Relaxed structures: Fm-3m TiN(100) on F-43m Li2AgSb(100)

5 cells of TiN(100) on 2 of Li2AgSb(100), with [031] along [001]; the film is strained by −1.6% and −1.6% in the plane and +0.8% along its normal. The learned potential PET-MAD placed the film on the substrate, for up to three pairs of terminations. DFT then relaxed up to 6 Å on each side of the interface, with the rest of the substrate held and the rest of the film rigid, and the same atoms of each slab alone.

The interface (14 Ag, 28 Li, 30 N, 14 Sb and 30 Ti atoms), relaxed in r2SCAN+rVV10:
116
Lattice="4.6549 4.6549 0 -4.6549 4.6549 0 0 0 50.4" pbc="T T F"
Li -2.327 2.336 7.634
Ag -0.003 4.668 8.174
Sb 0.046 2.131 8.933
Sb -0.046 7.2 8.937
Li 2.538 4.491 9.169
Li -2.543 4.822 9.176
Ag -2.326 2.329 10.592
Li 0.003 4.662 10.743
Li -0.001 0.008 10.848
Ag 2.326 2.331 10.795
Li -0.036 2.348 12.339
Li 0.044 6.968 12.34
Sb -2.322 4.635 12.365
Sb 2.32 4.68 12.366
Ag 0 0 13.979
Li -2.327 2.327 13.979
Li 2.327 2.327 13.979
Ag 0 4.655 13.979
Sb 0 2.327 15.625
Li -2.327 4.655 15.625
Li 2.327 4.655 15.625
Sb 0 6.982 15.625
Li 0 0 17.271
Ag -2.327 2.327 17.271
Ag 2.327 2.327 17.271
Li 0 4.655 17.271
Li 0 2.327 18.916
Sb -2.327 4.655 18.916
Sb 2.327 4.655 18.916
Li 0 6.982 18.916
Ag 0 0 20.562
Li -2.327 2.327 20.562
Li 2.327 2.327 20.562
Ag 0 4.655 20.562
Sb 0 2.327 22.208
Li -2.327 4.655 22.208
Li 2.327 4.655 22.208
Sb 0 6.982 22.208
Li 0 0 23.854
Ag -2.327 2.327 23.854
Ag 2.327 2.327 23.854
Li 0 4.655 23.854
Sb 2.279 4.67 25.428
Li 0.058 2.355 25.535
Sb -2.37 4.638 25.526
Li 0.092 6.972 25.497
Ag 4.468 4.629 27.126
Li 2.413 6.854 27.149
Li -2.182 7.089 27.052
Ag -0.023 4.698 27.166
Li -2.62 4.692 28.596
Sb 0.339 2.329 28.745
Sb 0.006 7.002 28.875
Ag 2.542 6.726 29.749
Li 2.488 3.688 29.899
Li -0.25 4.614 30.045
N 2.424 3.714 31.969
N -0.376 4.644 32.008
N -1.321 1.846 32.078
Ti 0.548 2.736 32.137
N -3.171 5.565 32.051
Ti -2.27 3.733 32.224
Ti 4.296 4.637 32.211
Ti 1.482 5.599 32.215
Ti -1.289 6.52 32.166
N 0.558 7.448 32.155
Ti -1.304 1.859 34.24
N 0.552 2.784 34.182
N -2.239 3.719 34.208
Ti 2.405 3.705 34.202
Ti -0.374 4.643 34.208
N 4.273 4.646 34.202
Ti -3.167 5.587 34.232
N 1.489 5.572 34.208
N -1.31 6.505 34.193
Ti 0.548 7.434 34.258
Ti 0.556 2.78 36.29
Ti -2.236 3.715 36.308
N 2.415 3.715 36.35
Ti 4.277 4.645 36.304
Ti 1.482 5.576 36.303
Ti -1.309 6.51 36.301
N -1.308 1.853 36.362
N -0.376 4.645 36.353
N -3.17 5.577 36.361
N 0.554 7.44 36.375
N 0.556 2.783 38.447
N -2.237 3.713 38.447
N 4.279 4.644 38.447
N 1.487 5.575 38.447
N -1.306 6.506 38.447
Ti -1.307 1.853 38.48
Ti 2.417 3.715 38.48
Ti -0.376 4.646 38.48
Ti -3.169 5.577 38.48
Ti 0.555 7.439 38.48
N -1.308 1.851 40.589
Ti 0.552 2.782 40.567
Ti -2.241 3.713 40.567
N 2.416 3.713 40.589
N -0.377 4.644 40.589
Ti 4.276 4.644 40.567
N -3.17 5.575 40.589
Ti 1.483 5.575 40.567
Ti -1.31 6.506 40.567
N 0.554 7.437 40.589
Ti -1.308 1.851 42.587
Ti 2.416 3.713 42.587
Ti -0.377 4.644 42.587
Ti -3.17 5.575 42.587
Ti 0.554 7.437 42.587
N 0.554 2.783 42.788
N -2.239 3.714 42.788
N 4.278 4.645 42.788
N 1.485 5.576 42.788
N -1.308 6.507 42.788

The strained slab of Fm-3m TiN(100) alone (30 N and 30 Ti atoms), relaxed in r2SCAN+rVV10:
60
Lattice="4.6549 4.6549 0 -4.6549 4.6549 0 0 0 24" pbc="T T F"
N -1.312 1.861 6.628
N 2.412 3.722 6.628
N -0.381 4.654 6.628
N -3.174 5.585 6.628
N 0.55 7.446 6.628
Ti 0.55 2.791 6.817
Ti -2.243 3.722 6.817
Ti 4.274 4.654 6.817
Ti 1.481 5.584 6.817
Ti -1.312 6.515 6.817
Ti -1.312 1.861 8.841
N 0.55 2.791 8.798
N -2.242 3.723 8.798
Ti 2.412 3.722 8.841
Ti -0.38 4.653 8.84
N 4.274 4.653 8.798
Ti -3.174 5.585 8.841
N 1.481 5.584 8.798
N -1.312 6.515 8.798
Ti 0.551 7.446 8.841
Ti 0.551 2.791 10.892
Ti -2.242 3.722 10.892
Ti 4.275 4.653 10.892
Ti 1.482 5.585 10.892
Ti -1.311 6.515 10.892
N -1.311 1.86 10.966
N 2.413 3.723 10.966
N -0.38 4.653 10.966
N -3.173 5.584 10.966
N 0.551 7.446 10.966
N 0.551 2.79 13.05
N -2.241 3.721 13.05
N 4.275 4.652 13.05
N 1.482 5.583 13.05
N -1.311 6.514 13.05
Ti -1.312 1.861 13.083
Ti 2.412 3.723 13.083
Ti -0.381 4.654 13.083
Ti -3.173 5.585 13.083
Ti 0.55 7.447 13.083
N -1.312 1.859 15.192
Ti 0.548 2.79 15.169
Ti -2.245 3.721 15.169
N 2.412 3.721 15.192
N -0.381 4.652 15.192
Ti 4.272 4.652 15.169
N -3.174 5.583 15.192
Ti 1.479 5.583 15.169
Ti -1.314 6.514 15.169
N 0.55 7.444 15.192
Ti -1.312 1.859 17.189
Ti 2.411 3.721 17.189
Ti -0.381 4.652 17.189
Ti -3.174 5.583 17.189
Ti 0.55 7.445 17.189
N 0.55 2.791 17.391
N -2.243 3.722 17.391
N 4.274 4.653 17.391
N 1.481 5.584 17.391
N -1.312 6.515 17.391
